Relaxed structures from a DFT study of the reaction O-SiMe3* + H2O → O-H* + SiMe3(OH) (inhibitor's displacement; following O-H* + SiMe3(NMe2) → O-SiMe3* + HNMe2; the grafted Si is bonded to one O of the surface) on α-cristobalite SiO2(101) with 4.9 single silanols per nm²

They can include metastable forms and reference structures, such as a clean host or a free molecule. Learned potentials proposed many of the starting structures, and made any amorphous part.

A slab (C3H26O65Si33), relaxed in r2SCAN+rVV10 with the first 40 atoms held:
127
Lattice="12.8567 0 0 -2.0524 12.6918 0 0 0 25" pbc="T T F"
H 7.08 2.814 6
H 3.353 5.987 6
H -0.375 9.16 6
H 8.755 12.333 6
H 1.73 0.184 6.474
H 10.859 3.357 6.474
H 7.132 6.53 6.474
H 3.405 9.703 6.474
O 5.86 1.102 7.332
O 2.133 4.275 7.332
O 11.262 7.448 7.332
O 7.535 10.621 7.332
Si 6.589 2.542 7.355
Si 2.862 5.715 7.355
Si -0.866 8.888 7.355
Si 8.264 12.061 7.355
Si 2.254 0.294 7.843
O 9.266 0.518 7.774
Si 11.383 3.467 7.843
O 5.539 3.691 7.774
Si 7.656 6.64 7.843
O 1.812 6.864 7.774
Si 3.929 9.813 7.843
O 10.942 10.037 7.774
O 0 2.816 7.898
O 9.129 5.989 7.898
O 5.402 9.162 7.898
O 1.675 12.335 7.898
Si 5.232 0.017 8.345
O 2.383 1.84 8.29
Si 1.505 3.19 8.345
O 11.512 5.013 8.29
Si 10.634 6.363 8.345
O 7.785 8.186 8.29
Si 6.907 9.536 8.345
O 4.058 11.358 8.29
O 7.806 2.577 8.414
O 4.078 5.75 8.414
O 0.351 8.923 8.414
O 9.48 12.096 8.414
Si 10.776 11.239 8.846
Si 9.11 1.721 8.853
O 10.409 2.678 8.864
Si 5.378 4.894 8.855
O 6.68 5.849 8.862
Si 1.649 8.063 8.851
O 2.95 9.022 8.865
O -0.771 12.186 8.868
O 1.543 3.855 9.808
O 10.681 7.017 9.816
O 6.934 10.184 9.823
O 5.193 0.586 9.859
O 1.455 7.473 10.342
O 10.526 10.67 10.336
O 8.954 1.159 10.36
O 5.206 4.331 10.361
O 0.219 2.102 11.222
O 9.238 5.331 11.202
O 5.477 8.53 11.232
Si 0.908 3.569 11.255
Si 10.02 6.747 11.254
Si 6.285 9.932 11.274
Si 4.636 0.431 11.368
O -0.187 4.709 11.598
O 8.995 7.942 11.599
O 5.286 11.143 11.649
O 1.804 11.715 11.56
O 3.646 1.659 11.706
Si 11.069 10.827 11.848
Si 9.481 1.378 11.879
Si 5.707 4.555 11.888
Si 1.948 7.639 11.874
O -0.325 10.16 11.959
O 10.961 0.781 12.102
O 7.177 3.931 12.118
O 3.435 7.05 12.08
O 5.845 6.126 12.25
O 9.571 2.942 12.266
O 2.04 9.192 12.303
O -1.616 12.373 12.284
O 5.891 0.508 12.386
Si 12.517 1.097 12.37
O 2.072 3.668 12.364
Si 8.722 4.31 12.357
O 11.183 6.75 12.379
Si 4.963 7.474 12.355
O 7.452 9.921 12.393
Si 1.164 10.54 12.467
Si -0.377 5.848 12.735
O 8.467 0.581 12.847
Si 3.38 2.823 12.813
O 0.925 6.805 12.811
Si 8.768 9.054 12.753
O 10.041 10.053 12.834
Si 5.129 12.303 12.768
O 4.664 3.81 12.867
O -0.105 1.792 13.825
O 8.943 5.029 13.807
O 5.118 8.166 13.825
O 1.153 10.978 14.023
H 0.808 1.788 14.157
H 9.841 4.971 14.162
O -0.736 5.147 14.161
H 6.006 8.154 14.203
O 8.456 8.322 14.171
O 4.892 11.659 14.244
O 2.984 2.219 14.253
H -0.372 4.268 14.32
H 8.729 7.4 14.256
H -1.157 8.884 14.306
H 4.815 10.702 14.31
H 3.641 1.627 14.703
H 2.168 12.348 14.761
H 0.228 7.997 14.963
C -0.463 8.822 15.144
H 5.524 0.297 15.199
O 4.569 0.396 15.287
H -1.493 11.927 15.295
Si 0.451 10.41 15.453
H -1.047 8.573 16.035
C -0.688 11.765 16.016
H 1.907 0.013 16.141
H 2.54 9.366 16.233
C 1.841 10.1 16.644
H 2.392 11.011 16.88
H -1.149 11.516 16.975
H 1.451 9.69 17.579

A slab (C3H26O65Si33), relaxed in r2SCAN+rVV10 with the first 40 atoms held:
127
Lattice="12.8567 0 0 -2.0524 12.6918 0 0 0 25" pbc="T T F"
H 7.08 2.814 6
H 3.353 5.987 6
H -0.375 9.16 6
H 8.755 12.333 6
H 1.73 0.184 6.474
H 10.859 3.357 6.474
H 7.132 6.53 6.474
H 3.405 9.703 6.474
O 5.86 1.102 7.332
O 2.133 4.275 7.332
O 11.262 7.448 7.332
O 7.535 10.621 7.332
Si 6.589 2.542 7.355
Si 2.862 5.715 7.355
Si -0.866 8.888 7.355
Si 8.264 12.061 7.355
Si 2.254 0.294 7.843
O 9.266 0.518 7.774
Si 11.383 3.467 7.843
O 5.539 3.691 7.774
Si 7.656 6.64 7.843
O 1.812 6.864 7.774
Si 3.929 9.813 7.843
O 10.942 10.037 7.774
O 0 2.816 7.898
O 9.129 5.989 7.898
O 5.402 9.162 7.898
O 1.675 12.335 7.898
Si 5.232 0.017 8.345
O 2.383 1.84 8.29
Si 1.505 3.19 8.345
O 11.512 5.013 8.29
Si 10.634 6.363 8.345
O 7.785 8.186 8.29
Si 6.907 9.536 8.345
O 4.058 11.358 8.29
O 7.806 2.577 8.414
O 4.078 5.75 8.414
O 0.351 8.923 8.414
O 9.48 12.096 8.414
Si 9.101 1.72 8.844
Si 10.775 11.236 8.848
O 10.412 2.666 8.868
Si 5.383 4.895 8.852
O 6.682 5.852 8.862
Si 1.65 8.065 8.855
O 2.952 9.021 8.863
O -0.778 12.192 8.867
O 5.259 0.641 9.837
O 10.686 7.031 9.807
O 6.952 10.192 9.816
O 1.489 3.771 9.855
O 8.852 1.144 10.329
O 10.543 10.641 10.33
O 5.238 4.33 10.359
O 1.476 7.485 10.353
O 9.378 5.266 11.21
O 5.523 8.498 11.201
Si 4.645 0.4 11.311
Si 10.064 6.731 11.258
Si 6.304 9.914 11.26
O 1.764 11.703 11.285
Si 0.936 3.59 11.361
O 0.182 2.162 11.508
O 8.97 7.866 11.612
O 5.281 11.103 11.627
O 3.666 1.627 11.691
O -0.078 4.791 11.716
Si 9.42 1.3 11.83
Si 11.081 10.778 11.847
O 10.885 0.616 11.904
Si 5.787 4.551 11.87
Si 1.988 7.703 11.877
O -0.297 10.154 11.969
O 7.266 3.948 12.084
O 3.463 7.08 12.09
O 2.111 9.27 12.246
O 9.61 2.846 12.256
O 5.873 6.116 12.258
Si 5.002 7.472 12.347
Si 1.212 10.61 12.345
O -1.663 12.331 12.287
O 5.822 0.384 12.422
Si 12.377 0.992 12.39
O 2.177 3.668 12.396
Si 8.824 4.255 12.355
O 11.23 6.819 12.366
O 7.476 9.906 12.375
Si 8.768 9.008 12.743
O 8.413 0.541 12.836
Si 3.482 2.803 12.786
O 4.778 3.761 12.848
Si -0.328 5.961 12.821
O 10.067 9.972 12.821
Si 5.097 12.22 12.788
O 0.962 6.943 12.865
O 9.058 4.945 13.812
O 5.186 8.185 13.804
O 1.307 11.255 13.81
O 12.348 1.514 13.945
H 9.972 4.948 14.14
H 6.084 8.171 14.163
O 8.412 8.313 14.172
H 4.859 10.558 14.247
O 4.936 11.518 14.238
O 3.174 2.216 14.273
O -0.721 5.367 14.263
H 8.763 7.429 14.329
H 11.844 0.981 14.564
H 3.761 1.542 14.626
H -0.099 4.742 14.725
H 0.382 2.754 14.914
H 1.408 8.417 15.148
H -1.221 10.01 15.147
H 1.712 3.405 15.251
O 0.763 3.51 15.394
Si 1.095 10.857 15.409
H -1.196 11.751 15.446
H 2.95 9.208 15.466
C 1.89 9.208 15.729
C -0.738 10.799 15.728
H 2.901 12.434 15.995
H 3.355 0.438 16.385
C 1.905 12.217 16.39
H 1.809 8.936 16.784
H -0.96 10.617 16.782
H 2.026 11.928 17.436

A slab (C3H26O65Si33), relaxed in r2SCAN+rVV10 with the first 40 atoms held:
127
Lattice="12.8567 0 0 -2.0524 12.6918 0 0 0 25" pbc="T T F"
H 7.08 2.814 6
H 3.353 5.987 6
H -0.375 9.16 6
H 8.755 12.333 6
H 1.73 0.184 6.474
H 10.859 3.357 6.474
H 7.132 6.53 6.474
H 3.405 9.703 6.474
O 5.86 1.102 7.332
O 2.133 4.275 7.332
O 11.262 7.448 7.332
O 7.535 10.621 7.332
Si 6.589 2.542 7.355
Si 2.862 5.715 7.355
Si -0.866 8.888 7.355
Si 8.264 12.061 7.355
Si 2.254 0.294 7.843
O 9.266 0.518 7.774
Si 11.383 3.467 7.843
O 5.539 3.691 7.774
Si 7.656 6.64 7.843
O 1.812 6.864 7.774
Si 3.929 9.813 7.843
O 10.942 10.037 7.774
O 0 2.816 7.898
O 9.129 5.989 7.898
O 5.402 9.162 7.898
O 1.675 12.335 7.898
Si 5.232 0.017 8.345
O 2.383 1.84 8.29
Si 1.505 3.19 8.345
O 11.512 5.013 8.29
Si 10.634 6.363 8.345
O 7.785 8.186 8.29
Si 6.907 9.536 8.345
O 4.058 11.358 8.29
O 7.806 2.577 8.414
O 4.078 5.75 8.414
O 0.351 8.923 8.414
O 9.48 12.096 8.414
Si 9.101 1.719 8.848
Si 5.382 4.896 8.843
O 10.409 2.669 8.865
O 6.681 5.852 8.862
Si 1.65 8.064 8.856
O 2.951 9.022 8.864
Si 10.774 11.239 8.853
O -0.771 12.186 8.866
O 1.568 3.805 9.837
O 10.682 7.014 9.818
O 6.947 10.196 9.813
O 5.22 0.587 9.862
O 8.847 1.153 10.335
O 5.223 4.318 10.341
O 1.477 7.473 10.352
O 10.526 10.692 10.352
O 0.158 2.085 11.219
O 9.284 5.297 11.21
O 5.457 8.544 11.184
Si 6.275 9.94 11.25
Si 0.912 3.514 11.28
Si 10.04 6.728 11.264
Si 4.639 0.403 11.358
O 1.756 11.713 11.474
O -0.129 4.705 11.609
O 8.996 7.905 11.62
O 5.275 11.148 11.613
O 3.669 1.654 11.693
Si 9.421 1.325 11.837
Si 5.749 4.58 11.848
O 10.888 0.668 11.907
Si 1.955 7.661 11.889
Si 11.042 10.837 11.878
O -0.347 10.185 11.994
O 7.201 3.934 12.108
O 3.446 7.083 12.126
O 9.576 2.883 12.243
O 5.875 6.151 12.186
Si 12.387 1.082 12.338
Si 4.99 7.494 12.33
O 2.026 9.221 12.292
O 5.842 0.446 12.438
O 2.053 3.542 12.435
Si 8.759 4.268 12.353
O 11.21 6.736 12.381
O 7.437 9.904 12.373
O -1.683 12.38 12.359
Si 1.154 10.572 12.455
Si -0.348 5.839 12.746
Si 8.747 9.038 12.75
O 8.424 0.56 12.846
Si 3.454 2.823 12.786
O 4.683 3.865 12.826
O 0.933 6.825 12.831
O 10.022 10.027 12.844
Si 5.101 12.253 12.79
O 12.439 1.84 13.764
O 8.981 4.959 13.814
O 5.239 8.178 13.79
O 1.172 11.078 13.982
H 6.151 8.151 14.115
H -0.433 4.184 14.241
H 9.883 4.913 14.163
O -0.699 5.11 14.159
O 8.377 8.32 14.166
O 4.895 11.531 14.224
O 3.335 2.223 14.305
H 8.723 7.433 14.312
H 5.013 10.576 14.26
H 0.161 1.39 14.441
H -0.536 12.504 14.723
H 4.164 2.173 14.789
H 2.092 1.187 15.014
H 1.777 8.055 14.998
H 3.276 8.985 15.02
O 1.342 0.606 15.245
H -0.931 9.38 15.374
C 2.305 8.868 15.502
Si 1.301 10.431 15.526
C -0.425 10.024 16.1
H 3.075 12.02 16.131
H -1.044 10.908 16.262
H 2.486 8.546 16.532
C 2.113 11.738 16.565
H 1.482 12.626 16.643
H -0.384 9.478 17.046
H 2.294 11.374 17.579

A slab (C3H26O65Si33), relaxed in r2SCAN+rVV10 with the first 40 atoms held:
127
Lattice="12.8567 0 0 -2.0524 12.6918 0 0 0 25" pbc="T T F"
H 7.08 2.814 6
H 3.353 5.987 6
H -0.375 9.16 6
H 8.755 12.333 6
H 1.73 0.184 6.474
H 10.859 3.357 6.474
H 7.132 6.53 6.474
H 3.405 9.703 6.474
O 5.86 1.102 7.332
O 2.133 4.275 7.332
O 11.262 7.448 7.332
O 7.535 10.621 7.332
Si 6.589 2.542 7.355
Si 2.862 5.715 7.355
Si -0.866 8.888 7.355
Si 8.264 12.061 7.355
Si 2.254 0.294 7.843
O 9.266 0.518 7.774
Si 11.383 3.467 7.843
O 5.539 3.691 7.774
Si 7.656 6.64 7.843
O 1.812 6.864 7.774
Si 3.929 9.813 7.843
O 10.942 10.037 7.774
O 0 2.816 7.898
O 9.129 5.989 7.898
O 5.402 9.162 7.898
O 1.675 12.335 7.898
Si 5.232 0.017 8.345
O 2.383 1.84 8.29
Si 1.505 3.19 8.345
O 11.512 5.013 8.29
Si 10.634 6.363 8.345
O 7.785 8.186 8.29
Si 6.907 9.536 8.345
O 4.058 11.358 8.29
O 7.806 2.577 8.414
O 4.078 5.75 8.414
O 0.351 8.923 8.414
O 9.48 12.096 8.414
Si 9.102 1.72 8.846
Si 10.775 11.236 8.846
O 10.411 2.667 8.867
Si 5.382 4.893 8.854
O 6.682 5.851 8.862
Si 1.651 8.065 8.852
O 2.953 9.02 8.863
O -0.779 12.193 8.868
O 5.243 0.645 9.838
O 1.493 3.784 9.848
O 10.689 7.024 9.812
O 6.965 10.186 9.816
O 8.864 1.149 10.334
O 1.47 7.483 10.348
O 10.543 10.635 10.327
O 5.227 4.334 10.362
O 9.361 5.271 11.214
O 5.545 8.49 11.209
Si 4.648 0.401 11.323
Si 10.06 6.73 11.26
Si 6.318 9.912 11.261
O 1.769 11.701 11.285
Si 0.942 3.599 11.35
O 0.166 2.18 11.485
O 8.981 7.877 11.615
O 5.293 11.1 11.613
O 3.67 1.619 11.731
O -0.08 4.797 11.705
Si 9.428 1.306 11.838
Si 11.09 10.775 11.838
O 10.899 0.637 11.914
Si 5.767 4.542 11.879
Si 1.996 7.703 11.865
O -0.29 10.148 11.964
O 7.249 3.935 12.077
O 3.467 7.073 12.067
O 2.122 9.267 12.236
O 9.606 2.856 12.262
O 5.872 6.107 12.27
Si 5.003 7.465 12.345
Si 1.22 10.607 12.343
O -1.648 12.333 12.268
O 5.843 0.37 12.41
Si 12.399 0.998 12.374
O 2.17 3.671 12.391
Si 8.801 4.254 12.352
O 11.223 6.808 12.378
O 7.489 9.912 12.378
Si 8.78 9.016 12.749
O 8.428 0.536 12.837
Si 3.466 2.791 12.829
Si -0.317 5.968 12.804
O 10.079 9.985 12.829
Si 5.113 12.212 12.783
O 4.758 3.764 12.861
O 0.968 6.946 12.857
O 9.022 4.951 13.812
O 5.15 8.18 13.806
O 1.32 11.236 13.808
O 12.421 1.487 13.949
H 9.931 4.943 14.144
H 6.043 8.193 14.177
O 8.438 8.317 14.179
H 4.811 10.541 14.21
O 4.992 11.487 14.225
O 3.198 2.158 14.291
O -0.693 5.367 14.26
H 8.746 7.412 14.302
H 12.374 0.752 14.571
H -0.055 4.777 14.706
H 2.55 2.645 14.826
H 0.381 2.71 14.872
H 0.054 8.736 15.108
H -1.497 11.403 15.069
H 1.453 0.225 15.374
O 0.885 3.393 15.368
Si 0.935 11.031 15.402
H 1.768 8.704 15.517
C 0.819 9.202 15.735
C -0.714 11.871 15.673
H 4.352 0.239 16.112
H 3.229 11.44 16.226
H 0.662 3.264 16.295
C 2.245 11.878 16.401
H -1.022 11.835 16.72
H 0.564 8.992 16.776
H 2.03 11.825 17.472

A slab (C3H24O64Si33), relaxed in r2SCAN+rVV10 with the first 40 atoms held:
124
Lattice="12.8567 0 0 -2.0524 12.6918 0 0 0 25" pbc="T T F"
H 7.08 2.814 6
H 3.353 5.987 6
H -0.375 9.16 6
H 8.755 12.333 6
H 1.73 0.184 6.474
H 10.859 3.357 6.474
H 7.132 6.53 6.474
H 3.405 9.703 6.474
O 5.86 1.102 7.332
O 2.133 4.275 7.332
O 11.262 7.448 7.332
O 7.535 10.621 7.332
Si 6.589 2.542 7.355
Si 2.862 5.715 7.355
Si -0.866 8.888 7.355
Si 8.264 12.061 7.355
Si 2.254 0.294 7.843
O 9.266 0.518 7.774
Si 11.383 3.467 7.843
O 5.539 3.691 7.774
Si 7.656 6.64 7.843
O 1.812 6.864 7.774
Si 3.929 9.813 7.843
O 10.942 10.037 7.774
O 0 2.816 7.898
O 9.129 5.989 7.898
O 5.402 9.162 7.898
O 1.675 12.335 7.898
Si 5.232 0.017 8.345
O 2.383 1.84 8.29
Si 1.505 3.19 8.345
O 11.512 5.013 8.29
Si 10.634 6.363 8.345
O 7.785 8.186 8.29
Si 6.907 9.536 8.345
O 4.058 11.358 8.29
O 7.806 2.577 8.414
O 4.078 5.75 8.414
O 0.351 8.923 8.414
O 9.48 12.096 8.414
Si 10.774 11.238 8.848
Si 9.108 1.72 8.853
O 10.408 2.677 8.863
Si 5.378 4.893 8.855
O 6.68 5.848 8.863
Si 1.649 8.066 8.854
O 2.953 9.019 8.865
O -0.774 12.187 8.866
O 5.253 0.617 9.845
O 1.532 3.831 9.824
O 10.67 7.012 9.819
O 6.925 10.175 9.825
O 10.52 10.664 10.334
O 8.942 1.151 10.354
O 5.195 4.329 10.359
O 1.447 7.501 10.355
O 0.137 2.118 11.239
O 9.213 5.335 11.209
O 5.474 8.518 11.248
Si 4.621 0.385 11.31
Si 0.879 3.558 11.267
Si 9.997 6.751 11.255
Si 6.267 9.933 11.273
O 1.761 11.674 11.329
O 3.616 1.611 11.633
O -0.168 4.738 11.615
O 8.974 7.948 11.597
O 5.26 11.144 11.622
Si 9.428 1.371 11.885
Si 5.679 4.54 11.893
Si 1.925 7.681 11.892
Si 11.049 10.828 11.851
O -0.342 10.17 11.972
O 10.899 0.757 12.137
O 7.153 3.931 12.13
O 3.403 7.078 12.106
O 9.545 2.939 12.257
O 5.788 6.105 12.278
O 2.02 9.232 12.333
O -1.653 12.382 12.269
O 5.783 0.402 12.434
Si 12.455 1.089 12.378
O 2.046 3.602 12.387
Si 8.701 4.309 12.362
O 11.157 6.755 12.383
Si 4.94 7.476 12.374
O 7.435 9.934 12.391
Si 1.16 10.604 12.386
Si -0.392 5.877 12.746
O 8.371 0.61 12.832
Si 3.37 2.749 12.756
O 4.635 3.751 12.846
O 0.891 6.858 12.832
Si 8.745 9.062 12.752
O 10.022 10.054 12.835
Si 5.082 12.264 12.788
O -0.155 1.767 13.841
O 8.926 5.017 13.815
O 5.093 8.166 13.843
O 1.223 11.253 13.859
H 0.763 1.763 14.149
O 3.004 2.054 14.185
H 9.828 4.967 14.163
O -0.753 5.177 14.173
H 5.987 8.213 14.205
O 8.417 8.332 14.168
O 4.974 11.571 14.244
H 8.718 7.423 14.277
H 4.709 10.646 14.28
H 3.462 1.238 14.408
H -0.371 4.311 14.353
H 0.034 8.488 14.671
H -1.28 9.64 14.933
C -0.315 9.3 15.314
H 2.971 9.272 15.449
Si 0.937 10.673 15.402
H -0.619 12.525 15.911
C 2.549 10.053 16.088
H 3.281 10.859 16.174
H -0.48 8.877 16.309
C 0.277 12.112 16.38
H 3.061 0.225 16.491
H 2.411 9.619 17.082
H 0 11.793 17.388

A slab (H16O64Si32), relaxed in r2SCAN+rVV10 with the first 40 atoms held:
112
Lattice="12.8567 0 0 -2.0524 12.6918 0 0 0 25" pbc="T T F"
H 7.08 2.814 6
H 3.353 5.987 6
H -0.375 9.16 6
H 8.755 12.333 6
H 1.73 0.184 6.474
H 10.859 3.357 6.474
H 7.132 6.53 6.474
H 3.405 9.703 6.474
O 5.86 1.102 7.332
O 2.133 4.275 7.332
O 11.262 7.448 7.332
O 7.535 10.621 7.332
Si 6.589 2.542 7.355
Si 2.862 5.715 7.355
Si -0.866 8.888 7.355
Si 8.264 12.061 7.355
Si 2.254 0.294 7.843
O 9.266 0.518 7.774
Si 11.383 3.467 7.843
O 5.539 3.691 7.774
Si 7.656 6.64 7.843
O 1.812 6.864 7.774
Si 3.929 9.813 7.843
O 10.942 10.037 7.774
O 0 2.816 7.898
O 9.129 5.989 7.898
O 5.402 9.162 7.898
O 1.675 12.335 7.898
Si 5.232 0.017 8.345
O 2.383 1.84 8.29
Si 1.505 3.19 8.345
O 11.512 5.013 8.29
Si 10.634 6.363 8.345
O 7.785 8.186 8.29
Si 6.907 9.536 8.345
O 4.058 11.358 8.29
O 7.806 2.577 8.414
O 4.078 5.75 8.414
O 0.351 8.923 8.414
O 9.48 12.096 8.414
Si 10.775 11.238 8.85
Si 9.107 1.72 8.853
O 10.408 2.676 8.863
Si 5.378 4.893 8.855
O 6.68 5.848 8.863
Si 1.649 8.066 8.855
O 2.953 9.02 8.865
O -0.774 12.187 8.866
O 5.255 0.623 9.841
O 1.533 3.828 9.825
O 10.667 7.009 9.82
O 6.927 10.179 9.822
O 10.531 10.663 10.338
O 8.931 1.152 10.353
O 5.19 4.331 10.359
O 1.452 7.509 10.36
O 0.117 2.127 11.235
O 9.206 5.333 11.212
O 5.469 8.517 11.232
Si 4.612 0.396 11.301
Si 0.872 3.56 11.267
Si 9.991 6.749 11.255
Si 6.26 9.932 11.265
O 1.735 11.691 11.304
O 3.611 1.623 11.62
O -0.165 4.75 11.606
O 8.967 7.948 11.592
O 5.248 11.139 11.611
Si 9.408 1.365 11.887
Si 5.669 4.543 11.894
Si 1.919 7.689 11.901
Si 11.038 10.836 11.863
O -0.35 10.186 12.012
O 10.882 0.754 12.13
O 7.142 3.934 12.132
O 3.4 7.096 12.125
O 9.526 2.933 12.262
O 5.779 6.109 12.277
O 2.011 9.245 12.339
O -1.67 12.392 12.269
O 5.769 0.399 12.428
Si 12.434 1.097 12.375
O 2.032 3.595 12.394
Si 8.69 4.307 12.365
O 11.15 6.755 12.385
Si 4.942 7.485 12.373
O 7.425 9.935 12.386
Si 1.163 10.619 12.371
Si -0.395 5.88 12.745
Si 8.734 9.061 12.748
O 8.352 0.597 12.83
Si 3.363 2.748 12.758
O 4.622 3.759 12.845
O 0.88 6.871 12.836
O 10.011 10.052 12.838
Si 5.061 12.251 12.784
O -0.186 1.784 13.835
O 8.917 5.016 13.817
O 5.132 8.19 13.832
O 1.293 11.351 13.822
H 0.72 1.743 14.171
O 3.016 2.035 14.181
H 9.815 4.958 14.171
O -0.75 5.166 14.166
H 6.032 8.191 14.185
O 8.39 8.324 14.157
H 4.842 10.579 14.241
O 4.914 11.539 14.227
H -0.384 4.29 14.325
H 8.701 7.419 14.27
H 3.473 1.211 14.379
H 1.298 10.801 14.607

A slab (H16O64Si32), relaxed in r2SCAN+rVV10 with the first 40 atoms held:
112
Lattice="12.8567 0 0 -2.0524 12.6918 0 0 0 25" pbc="T T F"
H 7.08 2.814 6
H 3.353 5.987 6
H -0.375 9.16 6
H 8.755 12.333 6
H 1.73 0.184 6.474
H 10.859 3.357 6.474
H 7.132 6.53 6.474
H 3.405 9.703 6.474
O 5.86 1.102 7.332
O 2.133 4.275 7.332
O 11.262 7.448 7.332
O 7.535 10.621 7.332
Si 6.589 2.542 7.355
Si 2.862 5.715 7.355
Si -0.866 8.888 7.355
Si 8.264 12.061 7.355
Si 2.254 0.294 7.843
O 9.266 0.518 7.774
Si 11.383 3.467 7.843
O 5.539 3.691 7.774
Si 7.656 6.64 7.843
O 1.812 6.864 7.774
Si 3.929 9.813 7.843
O 10.942 10.037 7.774
O 0 2.816 7.898
O 9.129 5.989 7.898
O 5.402 9.162 7.898
O 1.675 12.335 7.898
Si 5.232 0.017 8.345
O 2.383 1.84 8.29
Si 1.505 3.19 8.345
O 11.512 5.013 8.29
Si 10.634 6.363 8.345
O 7.785 8.186 8.29
Si 6.907 9.536 8.345
O 4.058 11.358 8.29
O 7.806 2.577 8.414
O 4.078 5.75 8.414
O 0.351 8.923 8.414
O 9.48 12.096 8.414
Si 9.106 1.719 8.853
O 10.407 2.675 8.864
Si 5.378 4.892 8.853
O 6.68 5.848 8.864
Si 1.651 8.065 8.854
O 2.953 9.021 8.863
Si 10.78 11.238 8.854
O -0.775 12.194 8.864
O 5.248 0.659 9.823
O 1.521 3.833 9.823
O 10.651 7.006 9.823
O 6.92 10.177 9.824
O 8.918 1.149 10.354
O 5.187 4.317 10.351
O 1.461 7.492 10.353
O 10.59 10.668 10.354
O 0.044 2.191 11.243
O 9.168 5.368 11.241
O 1.717 11.709 11.243
Si 4.563 0.429 11.261
Si 0.837 3.603 11.26
Si 9.966 6.778 11.26
O 5.444 8.54 11.252
Si 6.239 9.952 11.265
O 3.553 1.647 11.584
O -0.173 4.82 11.584
O 8.959 7.998 11.582
O 5.234 11.173 11.592
Si 9.377 1.375 11.892
Si 5.647 4.54 11.889
Si 1.919 7.714 11.893
Si 11.049 10.89 11.893
O 10.845 0.768 12.163
O 7.117 3.935 12.155
O 5.763 6.109 12.248
O 3.389 7.109 12.16
O -0.338 10.285 12.159
O 9.494 2.944 12.252
O 2.034 9.282 12.256
O -1.691 12.458 12.256
O 5.718 0.451 12.394
Si 12.394 1.147 12.384
O 1.994 3.623 12.392
Si 8.663 4.321 12.38
O 11.122 6.795 12.393
Si 4.937 7.488 12.386
O 7.398 9.971 12.395
Si 1.211 10.664 12.384
Si 3.318 2.761 12.739
Si -0.41 5.933 12.74
Si 8.723 9.109 12.74
Si 4.995 12.29 12.744
O 8.313 0.6 12.834
O 4.587 3.76 12.832
O 0.858 6.933 12.834
O 9.989 10.11 12.836
O -0.22 1.83 13.844
O 8.902 5.003 13.842
O 1.453 11.345 13.844
O 5.174 8.154 13.853
H 0.689 1.788 14.174
O 2.965 2.031 14.152
H 9.809 4.959 14.175
O -0.761 5.201 14.151
H 6.081 8.116 14.185
O 8.375 8.373 14.151
H 2.359 11.293 14.18
O 4.641 11.573 14.163
H 3.365 1.172 14.326
H -0.37 4.336 14.318
H 8.762 7.506 14.314
H 5.087 10.747 14.38

A slab (H16O64Si32), relaxed in r2SCAN+rVV10 with the first 40 atoms held:
112
Lattice="12.8567 0 0 -2.0524 12.6918 0 0 0 25" pbc="T T F"
H 7.08 2.814 6
H 3.353 5.987 6
H -0.375 9.16 6
H 8.755 12.333 6
H 1.73 0.184 6.474
H 10.859 3.357 6.474
H 7.132 6.53 6.474
H 3.405 9.703 6.474
O 5.86 1.102 7.332
O 2.133 4.275 7.332
O 11.262 7.448 7.332
O 7.535 10.621 7.332
Si 6.589 2.542 7.355
Si 2.862 5.715 7.355
Si -0.866 8.888 7.355
Si 8.264 12.061 7.355
Si 2.254 0.294 7.843
O 9.266 0.518 7.774
Si 11.383 3.467 7.843
O 5.539 3.691 7.774
Si 7.656 6.64 7.843
O 1.812 6.864 7.774
Si 3.929 9.813 7.843
O 10.942 10.037 7.774
O 0 2.816 7.898
O 9.129 5.989 7.898
O 5.402 9.162 7.898
O 1.675 12.335 7.898
Si 5.232 0.017 8.345
O 2.383 1.84 8.29
Si 1.505 3.19 8.345
O 11.512 5.013 8.29
Si 10.634 6.363 8.345
O 7.785 8.186 8.29
Si 6.907 9.536 8.345
O 4.058 11.358 8.29
O 7.806 2.577 8.414
O 4.078 5.75 8.414
O 0.351 8.923 8.414
O 9.48 12.096 8.414
Si 9.105 1.719 8.854
O 10.407 2.675 8.864
Si 5.378 4.892 8.854
O 6.68 5.848 8.863
Si 1.651 8.065 8.854
O 2.953 9.021 8.863
Si 10.78 11.238 8.854
O -0.775 12.194 8.864
O 5.248 0.66 9.823
O 1.521 3.832 9.824
O 10.65 7.005 9.823
O 6.923 10.178 9.823
O 8.916 1.147 10.354
O 5.188 4.321 10.354
O 1.461 7.494 10.354
O 10.589 10.667 10.353
O 0.041 2.191 11.244
O 9.171 5.364 11.242
O 5.444 8.536 11.243
O 1.718 11.709 11.243
Si 4.564 0.429 11.261
Si 0.836 3.602 11.261
Si 9.966 6.775 11.261
Si 6.239 9.948 11.261
O 3.554 1.647 11.584
O -0.172 4.821 11.584
O 8.957 7.994 11.583
O 5.23 11.166 11.585
Si 9.372 1.37 11.894
Si 5.645 4.543 11.893
Si 1.918 7.716 11.893
Si 11.047 10.889 11.893
O 10.842 0.766 12.161
O 7.115 3.939 12.16
O 3.388 7.112 12.159
O -0.339 10.284 12.157
O 9.488 2.939 12.256
O 5.761 6.112 12.257
O 2.034 9.285 12.257
O -1.694 12.457 12.256
O 5.72 0.449 12.393
Si 12.39 1.146 12.384
O 1.992 3.62 12.394
Si 8.663 4.32 12.383
O 11.122 6.794 12.393
Si 4.936 7.492 12.384
O 7.396 9.967 12.393
Si 1.208 10.665 12.383
Si 3.318 2.76 12.74
Si -0.409 5.934 12.74
Si 8.72 9.106 12.74
Si 4.993 12.279 12.741
O 8.311 0.589 12.835
O 4.585 3.762 12.834
O 0.857 6.936 12.834
O 9.987 10.107 12.834
O -0.225 1.828 13.845
O 8.903 5.002 13.844
O 5.176 8.175 13.844
O 1.447 11.349 13.843
H 0.681 1.781 14.18
O 2.969 2.028 14.152
H 9.809 4.957 14.179
O -0.76 5.201 14.152
H 6.082 8.13 14.18
O 8.37 8.372 14.151
H 2.352 11.304 14.179
O 4.643 11.546 14.152
H 3.363 1.166 14.322
H -0.365 4.339 14.322
H 8.762 7.509 14.319
H 5.032 10.681 14.319
